Relaxed structures from a DFT study of Cr on W's site at the 1/2⟨111⟩ edge dislocation in W (Im-3m)

They can include metastable forms and reference structures, such as a clean host or a free molecule. Learned potentials proposed many of the starting structures, and made any amorphous part.

The defect in the dipole's cell (CrW608, net moment 0.4 μB), relaxed in PBEsol with the first 431 atoms held:
609
Lattice="39.8148 0 0 0.4843 31.2347 -2.5757 0 0 7.7272" pbc="T T T"
W 19.298 15.622 -1.289
W 0.711 15.689 -1.291
W 3.355 15.82 -1.294
W 16.659 15.759 -1.286
W 6.01 15.929 -1.294
W 14.012 15.882 -1.284
W 8.679 15.984 -1.291
W 11.351 15.967 -1.287
W 0.592 20.234 -1.29
W 19.429 20.182 -1.291
W 3.272 20.339 -1.292
W 16.762 20.297 -1.286
W 5.967 20.417 -1.292
W 11.377 20.444 -1.288
W 14.076 20.389 -1.286
W 8.672 20.455 -1.29
W 3.152 24.807 -1.289
W 16.925 24.777 -1.291
W 5.909 24.88 -1.291
W 8.663 24.918 -1.29
W 11.415 24.911 -1.289
W 14.168 24.861 -1.289
W 40.011 29.091 -1.287
W 3.028 29.21 -1.289
W 17.08 29.177 -1.29
W 5.849 29.31 -1.29
W 14.257 29.289 -1.29
W 8.653 29.368 -1.291
W 11.45 29.361 -1.29
W 5.374 9.097 -0.057
W 7.901 9.272 -0.063
W 0.574 0.068 -0.001
W 17.627 0.074 -0.002
W 3.426 0.197 -0.001
W 14.772 0.211 -0.003
W 6.273 0.311 -0.003
W 11.928 0.324 0
W 9.102 0.365 -0.002
W 26.237 4.12 -0.001
W 29.012 4.095 0
W 31.789 4.123 0.001
W 23.455 4.192 0
W 34.573 4.195 0
W 20.657 4.295 0.002
W 37.372 4.295 -0.003
W 0.37 4.408 -0.006
W 17.84 4.415 0.005
W 3.21 4.536 -0.01
W 14.991 4.553 0.006
W 6.105 4.687 -0.01
W 12.079 4.715 -0.001
W 9.093 4.819 0
W 23.569 8.638 -0.002
W 26.292 8.576 -0.002
W 29.019 8.553 -0.001
W 31.748 8.574 0.001
W 34.474 8.634 0.002
W 20.855 8.729 0.001
W 37.193 8.722 -0.002
W 18.154 8.838 0.008
W 39.901 8.827 -0.008
W 2.76 8.949 -0.023
W 15.489 8.968 0.026
W 10.375 9.293 0.041
W 29.024 13.022 -0.001
W 31.713 13.048 0.002
W 23.664 13.137 -0.005
W 26.338 13.055 -0.004
W 34.39 13.124 0.003
W 37.052 13.234 0.002
W 21.007 13.252 -0.003
W 18.364 13.384 -0.001
W 39.701 13.363 0
W 2.523 13.502 -0.004
W 15.731 13.528 0.002
W 5.157 13.643 -0.005
W 7.801 13.742 -0.004
W 13.098 13.666 0.002
W 10.452 13.753 0
W 18.472 17.949 0.001
W 39.592 17.923 -0.003
W 2.43 18.047 -0.005
W 5.097 18.148 -0.005
W 15.82 18.071 0.002
W 7.779 18.21 -0.003
W 10.468 18.217 0
W 13.151 18.166 0.002
W 18.644 22.481 -0.005
W 2.308 22.552 -0.002
W 5.031 22.632 -0.004
W 15.933 22.578 -0.001
W 7.758 22.681 -0.003
W 10.486 22.687 -0.001
W 13.212 22.651 0
W 18.875 26.91 -0.005
W 2.158 26.983 0
W 16.072 27.02 -0.002
W 4.952 27.076 -0.002
W 7.733 27.134 -0.003
W 10.508 27.145 -0.002
W 13.285 27.104 -0.001
W 38.972 31.217 -0.001
W 12.895 9.13 0.063
W 7.845 6.914 1.249
W 22.458 2.027 1.288
W 36.509 2.071 1.286
W 19.623 2.152 1.289
W 39.346 2.193 1.285
W 2.385 2.325 1.284
W 16.77 2.29 1.288
W 13.895 2.44 1.286
W 5.261 2.468 1.286
W 8.141 2.579 1.282
W 11.014 2.568 1.288
W 28.098 6.325 1.287
W 30.85 6.332 1.288
W 22.591 6.436 1.289
W 25.346 6.362 1.287
W 33.605 6.383 1.288
W 19.829 6.534 1.292
W 36.365 6.465 1.286
W 17.058 6.646 1.3
W 39.13 6.564 1.281
W 2.091 6.674 1.271
W 4.908 6.789 1.259
W 14.248 6.765 1.31
W 11.331 6.902 1.325
W 25.418 10.831 1.284
W 28.12 10.79 1.286
W 30.826 10.796 1.288
W 33.528 10.847 1.29
W 22.728 10.913 1.284
W 36.219 10.936 1.29
W 20.054 11.022 1.287
W 38.894 11.047 1.287
W 17.401 11.149 1.293
W 1.731 11.175 1.279
W 4.355 11.326 1.27
W 14.775 11.3 1.302
W 6.958 11.479 1.267
W 9.565 11.543 1.288
W 12.173 11.461 1.306
W 22.818 15.442 1.283
W 36.124 15.464 1.291
W 20.178 15.576 1.285
W 38.766 15.598 1.287
W 1.592 15.734 1.284
W 17.539 15.714 1.289
W 14.896 15.844 1.292
W 4.239 15.86 1.281
W 12.24 15.945 1.29
W 6.899 15.955 1.283
W 9.57 15.986 1.287
W 1.483 20.271 1.284
W 17.653 20.261 1.288
W 4.169 20.369 1.283
W 6.868 20.435 1.285
W 12.278 20.431 1.289
W 14.973 20.361 1.29
W 9.574 20.457 1.287
W 1.309 24.746 1.289
W 17.845 24.745 1.283
W 4.072 24.835 1.286
W 15.086 24.836 1.286
W 6.828 24.898 1.285
W 9.58 24.921 1.286
W 12.332 24.899 1.287
W 1.141 29.131 1.288
W 18.025 29.135 1.285
W 3.97 29.246 1.286
W 6.786 29.336 1.285
W 12.383 29.343 1.285
W 15.196 29.255 1.286
W 9.586 29.374 1.285
W 3.644 8.994 2.544
W 6.228 9.16 2.504
W 8.746 9.3 2.54
W 18.579 0.028 2.575
W 1.525 0.112 2.575
W 4.377 0.238 2.574
W 15.724 0.166 2.573
W 7.218 0.338 2.571
W 12.874 0.291 2.574
W 10.042 0.362 2.574
W 27.163 4.106 2.575
W 29.937 4.099 2.576
W 32.716 4.143 2.576
W 24.384 4.164 2.575
W 35.505 4.226 2.575
W 21.591 4.258 2.577
W 38.308 4.331 2.572
W 1.313 4.449 2.568
W 18.781 4.373 2.579
W 15.946 4.505 2.583
W 4.167 4.583 2.566
W 7.089 4.737 2.574
W 13.058 4.661 2.581
W 10.076 4.81 2.566
W 24.476 8.614 2.573
W 27.2 8.563 2.574
W 29.928 8.555 2.576
W 32.656 8.59 2.577
W 21.758 8.696 2.575
W 35.381 8.661 2.577
W 19.052 8.8 2.581
W 38.098 8.755 2.572
W 0.982 8.865 2.564
W 16.375 8.921 2.593
W 13.754 9.07 2.625
W 11.222 9.255 2.642
W 27.232 13.038 2.573
W 29.921 13.024 2.576
W 24.554 13.105 2.571
W 32.607 13.068 2.578
W 21.891 13.211 2.572
W 35.28 13.158 2.579
W 19.244 13.339 2.574
W 37.936 13.276 2.577
W 0.766 13.408 2.574
W 16.608 13.479 2.577
W 3.401 13.55 2.571
W 13.976 13.623 2.578
W 6.037 13.683 2.571
W 11.336 13.732 2.577
W 8.685 13.758 2.573
W 19.353 17.905 2.576
W 0.66 17.966 2.572
W 16.705 18.033 2.577
W 3.317 18.084 2.57
W 14.043 18.138 2.578
W 5.99 18.174 2.571
W 8.675 18.219 2.573
W 11.364 18.205 2.576
W 0.498 22.487 2.577
W 16.838 22.548 2.574
W 3.215 22.581 2.572
W 14.12 22.63 2.576
W 5.939 22.653 2.572
W 8.667 22.688 2.573
W 11.395 22.68 2.575
W 3.09 27.016 2.574
W 17.005 26.986 2.572
W 5.88 27.1 2.573
W 8.658 27.144 2.573
W 11.433 27.137 2.574
W 14.212 27.08 2.574
W 20.015 31.216 2.575
W 3.022 6.712 3.841
W 5.87 6.835 3.829
W 5.223 11.382 3.842
W 7.826 11.514 3.846
W 20.57 2.109 3.864
W 37.454 2.111 3.861
W 0.48 2.236 3.86
W 17.724 2.243 3.864
W 3.342 2.372 3.86
W 14.856 2.39 3.862
W 6.223 2.512 3.862
W 11.973 2.532 3.86
W 9.099 2.584 3.859
W 26.263 6.345 3.862
W 29.015 6.322 3.863
W 31.768 6.345 3.864
W 23.51 6.408 3.863
W 34.524 6.407 3.863
W 20.75 6.499 3.866
W 37.286 6.497 3.86
W 0.238 6.599 3.854
W 17.984 6.607 3.872
W 15.193 6.724 3.884
W 8.96 6.919 3.85
W 12.319 6.864 3.899
W 26.318 10.813 3.861
W 29.022 10.786 3.862
W 31.728 10.808 3.864
W 23.624 10.882 3.859
W 34.427 10.874 3.866
W 20.943 10.983 3.861
W 37.113 10.971 3.865
W 18.283 11.105 3.866
W 39.78 11.088 3.86
W 2.609 11.222 3.852
W 15.648 11.246 3.874
W 13.041 11.413 3.883
W 10.437 11.53 3.874
W 21.058 15.53 3.86
W 37.005 15.508 3.865
W 39.646 15.643 3.862
W 18.419 15.668 3.863
W 2.473 15.778 3.858
W 15.778 15.802 3.867
W 5.124 15.897 3.857
W 13.127 15.916 3.867
W 7.788 15.974 3.86
W 10.46 15.981 3.864
W 18.542 20.222 3.863
W 2.377 20.306 3.859
W 15.868 20.331 3.865
W 5.068 20.395 3.859
W 7.77 20.447 3.861
W 13.178 20.412 3.865
W 10.476 20.453 3.863
W 2.231 24.778 3.863
W 16.005 24.808 3.861
W 4.99 24.859 3.861
W 7.746 24.911 3.861
W 10.498 24.919 3.862
W 13.25 24.882 3.862
W 18.971 29.092 3.86
W 2.086 29.171 3.863
W 16.137 29.217 3.861
W 4.91 29.28 3.861
W 13.319 29.319 3.861
W 7.72 29.356 3.861
W 10.518 29.371 3.861
W 16.676 0.12 5.149
W 5.325 0.277 5.149
W 13.822 0.253 5.149
W 8.161 0.356 5.148
W 36.438 4.259 5.149
W 39.246 4.369 5.146
W 2.259 4.491 5.142
W 5.133 4.634 5.141
W 11.078 4.768 5.137
W 25.384 8.593 5.149
W 39.001 8.79 5.146
W 1.873 8.905 5.135
W 4.513 9.043 5.108
W 7.064 9.223 5.073
W 28.128 13.027 5.149
W 25.445 13.078 5.147
W 22.777 13.173 5.147
W 20.125 13.295 5.148
W 1.645 13.455 5.149
W 4.278 13.598 5.146
W 6.918 13.717 5.147
W 38.711 17.879 5.149
W 1.544 18.008 5.147
W 4.206 18.118 5.146
W 6.884 18.195 5.147
W 17.742 22.515 5.148
W 4.122 22.608 5.147
W 6.848 22.669 5.148
W 17.939 26.949 5.147
W 6.806 27.119 5.148
W 9.583 27.148 5.149
W 15.141 27.052 5.149
W 39.438 0.025 5.15
W 2.475 0.155 5.151
W 10.984 0.347 5.151
W 25.311 4.14 5.151
W 28.088 4.098 5.151
W 30.863 4.108 5.152
W 22.524 4.224 5.152
W 33.644 4.167 5.151
W 19.72 4.334 5.154
W 16.896 4.459 5.158
W 14.028 4.606 5.156
W 8.095 4.783 5.159
W 28.11 8.556 5.15
W 30.838 8.562 5.152
W 33.565 8.611 5.153
W 22.663 8.666 5.15
W 36.287 8.69 5.151
W 19.952 8.763 5.154
W 17.263 8.878 5.163
W 14.616 9.017 5.187
W 12.057 9.2 5.225
W 9.556 9.3 5.156
W 30.817 13.033 5.152
W 33.499 13.094 5.154
W 36.167 13.195 5.154
W 38.819 13.319 5.152
W 17.486 13.431 5.151
W 14.854 13.577 5.154
W 12.218 13.703 5.154
W 9.568 13.762 5.15
W 20.233 17.86 5.15
W 17.589 17.992 5.153
W 14.932 18.106 5.154
W 9.572 18.221 5.15
W 12.259 18.189 5.153
W 1.403 22.52 5.151
W 15.027 22.606 5.151
W 9.577 22.69 5.15
W 12.304 22.668 5.151
W 1.223 26.947 5.152
W 4.022 27.047 5.15
W 12.358 27.123 5.15
W 20.968 31.17 5.151
W 35.567 2.032 6.438
W 21.515 2.067 6.44
W 18.675 2.197 6.44
W 38.399 2.151 6.436
W 1.431 2.28 6.436
W 15.814 2.339 6.439
W 4.301 2.42 6.437
W 12.933 2.49 6.436
W 7.182 2.55 6.436
W 10.057 2.582 6.439
W 27.181 6.332 6.438
W 29.933 6.325 6.439
W 24.428 6.383 6.439
W 32.686 6.362 6.44
W 35.444 6.435 6.438
W 21.671 6.467 6.441
W 38.208 6.53 6.435
W 1.163 6.636 6.426
W 18.907 6.569 6.446
W 3.961 6.749 6.413
W 6.849 6.882 6.393
W 27.219 10.799 6.437
W 29.924 10.788 6.439
W 32.629 10.825 6.441
W 21.835 10.947 6.436
W 24.52 10.855 6.435
W 35.324 10.903 6.442
W 38.005 11.008 6.439
W 0.849 11.131 6.433
W 19.167 11.063 6.44
W 16.523 11.196 6.447
W 3.483 11.273 6.424
W 6.089 11.435 6.417
W 8.694 11.537 6.429
W 21.938 15.485 6.435
W 37.886 15.553 6.44
W 16.128 6.685 6.456
W 13.293 6.811 6.466
W 10.273 6.922 6.451
W 13.906 11.357 6.457
W 11.304 11.501 6.455
W 29.904 19.725 -1.276
W 27.301 19.757 -1.303
W 32.508 19.808 -1.269
W 24.694 19.89 -1.308
W 22.076 20.048 -1.297
W 35.116 19.967 -1.275
W 37.749 20.11 -1.284
W 28.296 24.328 -1.293
W 25.295 24.433 -1.317
W 34.63 24.49 -1.263
W 22.465 24.558 -1.307
W 37.432 24.605 -1.276
W 0.387 24.712 -1.285
W 19.688 24.674 -1.297
W 28.536 28.652 -1.291
W 31.404 28.677 -1.282
W 25.66 28.754 -1.288
W 34.288 28.814 -1.287
W 22.78 28.905 -1.29
W 19.919 29.047 -1.291
W 37.161 28.96 -1.286
W 31.733 24.352 -1.24
W 26.545 22.05 -0.075
W 26.383 17.547 -0.004
W 29.03 17.492 -0.001
W 31.677 17.531 0.003
W 34.317 17.643 0.002
W 23.745 17.668 -0.005
W 21.112 17.813 -0.002
W 36.952 17.785 0.001
W 29.05 22.015 0.01
W 23.981 22.227 -0.036
W 34.09 22.194 0.044
W 36.726 22.335 0.015
W 21.334 22.365 -0.014
W 39.411 22.451 0.004
W 30.472 26.417 0.009
W 27.507 26.477 0.012
W 24.564 26.637 -0.007
W 33.453 26.598 0.01
W 36.333 26.748 0.008
W 21.698 26.785 -0.009
W 39.163 26.873 0.003
W 27.611 30.893 -0.002
W 30.432 30.879 0.002
W 24.773 30.99 0
W 33.266 30.959 0.001
W 21.919 31.124 0
W 36.117 31.084 -0.001
W 31.545 22.016 0.075
W 26.271 24.379 1.249
W 25.277 1.924 1.288
W 28.078 1.869 1.288
W 30.874 1.884 1.288
W 33.683 1.959 1.288
W 25.471 15.33 1.283
W 28.137 15.266 1.285
W 30.807 15.273 1.29
W 33.471 15.347 1.292
W 28.168 19.736 1.273
W 30.77 19.746 1.304
W 25.56 19.834 1.266
W 33.377 19.856 1.308
W 22.951 19.998 1.275
W 35.99 20.017 1.298
W 20.314 20.138 1.283
W 38.632 20.153 1.29
Cr 29.578 24.384 1.294
W 32.713 24.397 1.323
W 23.4 24.519 1.265
W 35.571 24.528 1.308
W 20.611 24.636 1.277
W 38.357 24.642 1.296
W 29.493 28.645 1.29
W 26.622 28.708 1.289
W 32.365 28.72 1.287
W 23.738 28.855 1.286
W 35.249 28.865 1.289
W 20.87 29.001 1.285
W 38.113 29.005 1.289
W 27.381 21.992 2.509
W 24.846 22.175 2.526
W 27.264 17.519 2.572
W 29.912 17.495 2.576
W 24.624 17.623 2.571
W 32.558 17.562 2.578
W 35.196 17.689 2.578
W 21.99 17.765 2.573
W 37.831 17.832 2.575
W 29.866 22.017 2.583
W 32.383 22.073 2.65
W 34.96 22.244 2.607
W 22.222 22.322 2.557
W 19.545 22.443 2.569
W 37.617 22.376 2.586
W 28.527 26.402 2.566
W 31.493 26.493 2.57
W 25.533 26.582 2.566
W 22.647 26.739 2.566
W 34.421 26.651 2.583
W 37.28 26.792 2.582
W 19.813 26.87 2.57
W 40.101 26.911 2.578
W 28.554 30.875 2.575
W 31.375 30.898 2.579
W 25.721 30.951 2.575
W 34.215 30.999 2.576
W 22.871 31.078 2.576
W 37.068 31.128 2.574
W 26.43 19.789 3.844
W 23.824 19.946 3.848
W 27.254 24.339 3.82
W 24.344 24.479 3.838
W 21.536 24.598 3.849
W 26.213 1.899 3.864
W 29.01 1.867 3.864
W 31.808 1.904 3.864
W 23.399 1.989 3.864
W 34.623 1.994 3.863
W 26.359 15.303 3.859
W 29.027 15.262 3.862
W 31.696 15.291 3.866
W 23.702 15.402 3.858
W 34.356 15.383 3.868
W 29.036 19.721 3.855
W 31.636 19.773 3.88
W 34.245 19.911 3.881
W 21.196 20.094 3.857
W 36.867 20.065 3.87
W 39.518 20.194 3.863
W 30.73 24.333 3.877
W 33.683 24.448 3.891
W 36.504 24.567 3.88
W 18.767 24.71 3.857
W 39.28 24.678 3.869
W 27.582 28.666 3.858
W 30.45 28.655 3.869
W 24.699 28.802 3.862
W 33.328 28.766 3.865
W 36.205 28.913 3.865
W 21.824 28.954 3.861
W 39.062 29.048 3.865
W 28.147 17.501 5.149
W 25.503 17.583 5.148
W 22.867 17.717 5.147
W 28.227 21.961 5.107
W 25.705 22.118 5.09
W 23.108 22.276 5.124
W 20.442 22.405 5.141
W 29.495 26.413 5.15
W 26.512 26.526 5.146
W 23.601 26.691 5.142
W 20.754 26.829 5.144
W 26.668 30.916 5.148
W 30.795 17.509 5.153
W 33.437 17.601 5.153
W 36.074 17.738 5.154
W 30.702 21.976 5.208
W 33.228 22.141 5.209
W 35.839 22.291 5.174
W 38.512 22.414 5.158
W 32.478 26.542 5.161
W 35.381 26.702 5.16
W 38.223 26.833 5.156
W 29.493 30.871 5.152
W 32.319 30.923 5.155
W 23.823 31.033 5.152
W 35.166 31.041 5.151
W 38.019 31.172 5.15
W 27.146 1.88 6.44
W 29.942 1.871 6.44
W 32.745 1.929 6.44
W 24.339 1.954 6.439
W 27.247 15.28 6.436
W 29.917 15.264 6.44
W 32.584 15.316 6.443
W 24.586 15.364 6.434
W 35.24 15.422 6.443
